Relaxed surfaces of YAlS3 (Ama2)

Miller indices refer to the conventional cell with roughly a = 3.9 Å, b = 22.3 Å, c = 6.4 Å. A slab's termination, or an adsorbate's site, needn't be the most stable one. Unless it was free, the lattice is the bulk crystal's, which may come from another functional.

A (010) slab (4 Al, 12 S and 4 Y atoms), relaxed in r2SCAN+rVV10:
20
Lattice="3.8643 0 0 0 6.3266 0 0 0 32.9817" pbc="T T F"
S 0.966 1.873 7.623
Al 2.898 2.73 8.539
S 2.898 4.937 8.465
Y 0.966 6.318 9.648
S 2.898 1.717 10.606
S 0.966 4.88 11.999
Y 2.898 3.154 12.962
Al 0.966 5.903 14.061
S 0.966 1.784 14.167
S 2.898 5.044 14.966
S 0.966 5.044 18.016
S 2.898 1.784 18.815
Al 2.898 5.903 18.921
Y 0.966 3.154 20.02
S 2.898 4.88 20.983
S 0.966 1.717 22.375
Y 2.898 6.318 23.334
Al 0.966 2.73 24.443
S 0.966 4.937 24.517
S 2.898 1.873 25.359
